Relaxed structures: P4/nmm WO3(001) on Fm-3m CdO(100)

2 cells of WO3(001) on 5 of CdO(100), with [1-10] along [01-3]; the film is strained by −0.8% and −0.8% in the plane and +1.3% along its normal. The learned potential PET-MAD placed the film on the substrate, for up to three pairs of terminations. DFT then relaxed up to 6 Å on each side of the interface, with the rest of the substrate held and the rest of the film rigid, and the same atoms of each slab alone.

The interface (50 Cd, 122 O and 24 W atoms), relaxed in r2SCAN+rVV10:
196
Lattice="3.3274 6.6548 0 -6.6548 3.3274 0 0 0 61.44" pbc="T T F"
Cd -1.663 1.662 6.959
O -3.328 3.326 6.952
O 0 3.326 6.952
Cd -4.99 4.989 6.959
Cd -1.663 4.989 6.959
Cd 1.665 4.989 6.959
O -3.328 6.654 6.952
O 0 6.654 6.952
O 3.327 6.654 6.952
Cd -1.663 8.317 6.959
O -1.668 1.662 9.295
Cd -3.33 3.325 9.283
Cd -0.003 3.325 9.283
O -4.995 4.989 9.295
O -1.668 4.989 9.295
O 1.66 4.989 9.295
Cd -3.33 6.653 9.283
Cd -0.003 6.653 9.283
Cd 3.325 6.653 9.283
O -1.668 8.317 9.295
O 0 0 11.623
Cd -1.664 1.664 11.623
O -3.327 3.327 11.623
O 0 3.327 11.623
Cd -4.991 4.991 11.623
Cd -1.664 4.991 11.623
Cd 1.664 4.991 11.623
O -3.327 6.655 11.623
O 0 6.655 11.623
Cd -1.664 8.319 11.623
Cd 0 0 13.976
O -1.664 1.664 13.976
Cd -3.327 3.327 13.976
Cd 0 3.327 13.976
O -4.991 4.991 13.976
O -1.664 4.991 13.976
O 1.664 4.991 13.976
Cd -3.327 6.655 13.976
Cd 0 6.655 13.976
O -1.664 8.319 13.976
O 0 0 16.329
Cd -1.664 1.664 16.329
O -3.327 3.327 16.329
O 0 3.327 16.329
Cd -4.991 4.991 16.329
Cd -1.664 4.991 16.329
Cd 1.664 4.991 16.329
O -3.327 6.655 16.329
O 0 6.655 16.329
Cd -1.664 8.319 16.329
Cd 0 0 18.682
O -1.664 1.664 18.682
Cd -3.327 3.327 18.682
Cd 0 3.327 18.682
O -4.991 4.991 18.682
O -1.664 4.991 18.682
O 1.664 4.991 18.682
Cd -3.327 6.655 18.682
Cd 0 6.655 18.682
O -1.664 8.319 18.682
O 0 0 21.035
Cd -1.664 1.664 21.035
O -3.327 3.327 21.035
O 0 3.327 21.035
Cd -4.991 4.991 21.035
Cd -1.664 4.991 21.035
Cd 1.664 4.991 21.035
O -3.327 6.655 21.035
O 0 6.655 21.035
Cd -1.664 8.319 21.035
Cd 0 0 23.387
O -1.664 1.664 23.387
Cd -3.327 3.327 23.387
Cd 0 3.327 23.387
O -4.991 4.991 23.387
O -1.664 4.991 23.387
O 1.664 4.991 23.387
Cd -3.327 6.655 23.387
Cd 0 6.655 23.387
O -1.664 8.319 23.387
Cd -1.664 1.664 25.733
O -3.308 3.319 25.692
O 0.003 3.335 25.733
Cd -4.988 4.99 25.708
Cd -1.659 4.992 25.745
Cd 1.658 4.992 25.745
O -0.003 6.648 25.733
O -3.328 6.655 25.702
O 3.307 6.664 25.692
Cd -1.667 8.32 25.708
Cd -0.002 0.018 28.033
Cd -3.326 3.31 28.034
O -4.935 4.949 27.97
Cd -3.328 6.655 28.049
O -1.721 8.361 27.969
O -1.664 1.664 28.054
Cd 0.01 3.327 28.099
O -1.676 4.989 28.08
O 1.675 4.995 28.079
Cd -0.011 6.657 28.1
O 0.688 2.66 30.34
O -0.686 7.338 30.341
W 0.816 2.515 32.031
W -0.82 7.487 32.031
O -4.201 4.87 32.196
O -2.459 8.458 32.191
O -0.135 0.871 32.266
O -3.197 2.475 32.266
O 1.806 4.13 32.348
O -1.811 5.871 32.349
O -0.812 3.478 32.418
O 0.808 6.523 32.424
W -2.514 4.176 32.737
W 2.511 5.825 32.737
O 0.845 2.483 34.331
O -0.853 7.522 34.331
O -2.591 4.176 34.457
O 2.591 5.823 34.456
W 0.84 2.501 36.075
W -0.832 7.502 36.075
O -0.106 0.894 36.382
O -3.23 2.454 36.38
O -0.786 3.435 36.382
O 1.761 4.118 36.38
O -4.216 4.894 36.377
O -1.77 5.885 36.382
O 0.776 6.558 36.377
O -2.45 8.426 36.382
W -2.491 4.171 36.671
W 2.5 5.835 36.671
O 0.83 2.506 38.317
O -0.834 7.497 38.317
O -2.498 4.17 38.415
O 2.493 5.833 38.415
W 0.836 2.506 40.06
W -0.827 7.497 40.06
O -4.216 4.894 40.348
O 0.776 6.558 40.348
O -0.106 0.894 40.354
O -3.23 2.454 40.352
O -0.786 3.435 40.354
O 1.761 4.118 40.352
O -1.77 5.885 40.354
O -2.45 8.426 40.354
W -2.491 4.171 40.643
W 2.5 5.835 40.643
O 0.83 2.506 42.288
O -0.834 7.497 42.288
O -2.498 4.17 42.386
O 2.493 5.833 42.386
W 0.836 2.506 44.032
W -0.827 7.497 44.032
O -0.106 0.894 44.325
O -3.23 2.454 44.323
O -0.786 3.435 44.325
O 1.761 4.118 44.323
O -4.216 4.894 44.319
O -1.77 5.885 44.325
O 0.776 6.558 44.319
O -2.45 8.426 44.325
W -2.491 4.171 44.614
W 2.5 5.835 44.614
O 0.83 2.506 46.26
O -0.834 7.497 46.26
O -2.498 4.17 46.357
O 2.493 5.833 46.357
W 0.836 2.506 48.003
W -0.827 7.497 48.003
O -0.106 0.894 48.297
O -3.23 2.454 48.295
O -0.786 3.435 48.297
O 1.761 4.118 48.295
O -4.216 4.894 48.291
O -1.77 5.885 48.297
O 0.776 6.558 48.291
O -2.45 8.426 48.297
W -2.491 4.171 48.585
W 2.5 5.835 48.585
O 0.824 2.506 50.295
O -2.495 4.17 50.33
O 2.496 5.834 50.33
O -0.839 7.498 50.295
W 0.831 2.51 52.008
W -0.833 7.501 52.008
O -0.13 0.938 52.446
O -3.204 2.403 52.435
O -0.738 3.457 52.444
O 1.787 4.067 52.435
O -4.266 4.867 52.436
O -1.793 5.929 52.446
O 0.725 6.531 52.436
O -2.402 8.448 52.444
W -2.498 4.176 52.737
W 2.493 5.84 52.737
O -2.501 4.17 54.42
O 2.49 5.834 54.42

The strained slab of P4/nmm WO3(001) alone (72 O and 24 W atoms), relaxed in r2SCAN+rVV10:
96
Lattice="3.3274 6.6548 0 -6.6548 3.3274 0 0 0 38.4" pbc="T T F"
O 0.828 2.505 7.17
O -0.835 7.497 7.17
W 0.824 2.503 8.854
W -0.834 7.503 8.854
O -0.156 0.879 9.157
O -3.18 2.47 9.156
O -0.8 3.489 9.157
O 1.809 4.131 9.16
O -4.202 4.852 9.161
O -1.818 5.873 9.161
O 0.79 6.516 9.161
O -2.463 8.48 9.157
W -2.499 4.175 9.589
W 2.489 5.83 9.589
O 0.825 2.507 11.201
O -0.837 7.5 11.201
O -2.499 4.171 11.312
O 2.492 5.832 11.312
W 0.834 2.507 12.939
W -0.83 7.499 12.939
O -0.109 0.895 13.25
O -3.233 2.455 13.248
O -0.789 3.436 13.25
O 1.758 4.119 13.248
O -4.218 4.895 13.244
O -1.773 5.886 13.25
O 0.773 6.559 13.244
O -2.453 8.427 13.25
W -2.494 4.172 13.539
W 2.497 5.836 13.539
O 0.827 2.507 15.185
O -0.837 7.498 15.185
O -2.5 4.171 15.282
O 2.491 5.835 15.282
W 0.834 2.508 16.928
W -0.83 7.499 16.928
O -0.109 0.895 17.221
O -3.233 2.455 17.219
O -0.789 3.436 17.221
O 1.758 4.119 17.219
O -4.218 4.895 17.215
O -1.773 5.886 17.221
O 0.773 6.559 17.215
O -2.453 8.427 17.221
W -2.494 4.172 17.51
W 2.497 5.836 17.51
O 0.827 2.507 19.156
O -0.837 7.498 19.156
O -2.5 4.171 19.254
O 2.491 5.835 19.254
W 0.834 2.508 20.899
W -0.83 7.499 20.899
O -0.109 0.895 21.193
O -3.233 2.455 21.191
O -0.789 3.436 21.193
O 1.758 4.119 21.191
O -4.218 4.895 21.187
O -1.773 5.886 21.193
O 0.773 6.559 21.187
O -2.453 8.427 21.193
W -2.494 4.172 21.482
W 2.497 5.836 21.482
O 0.827 2.507 23.128
O -0.837 7.498 23.128
O -2.5 4.171 23.225
O 2.491 5.835 23.225
W 0.834 2.508 24.871
W -0.83 7.499 24.871
O -0.109 0.895 25.164
O -3.233 2.455 25.162
O -0.789 3.436 25.164
O 1.758 4.119 25.162
O -4.218 4.895 25.158
O -1.773 5.886 25.164
O 0.773 6.559 25.158
O -2.453 8.427 25.164
W -2.494 4.172 25.453
W 2.497 5.836 25.453
O 0.822 2.508 27.163
O -2.498 4.171 27.198
O 2.494 5.835 27.198
O -0.842 7.499 27.163
W 0.829 2.512 28.875
W -0.835 7.503 28.875
O -0.132 0.939 29.313
O -3.206 2.404 29.302
O -0.741 3.458 29.312
O 1.785 4.068 29.302
O -4.268 4.868 29.304
O -1.796 5.93 29.313
O 0.723 6.532 29.304
O -2.405 8.449 29.312
W -2.501 4.177 29.605
W 2.49 5.841 29.605
O -2.504 4.171 31.287
O 2.488 5.835 31.287
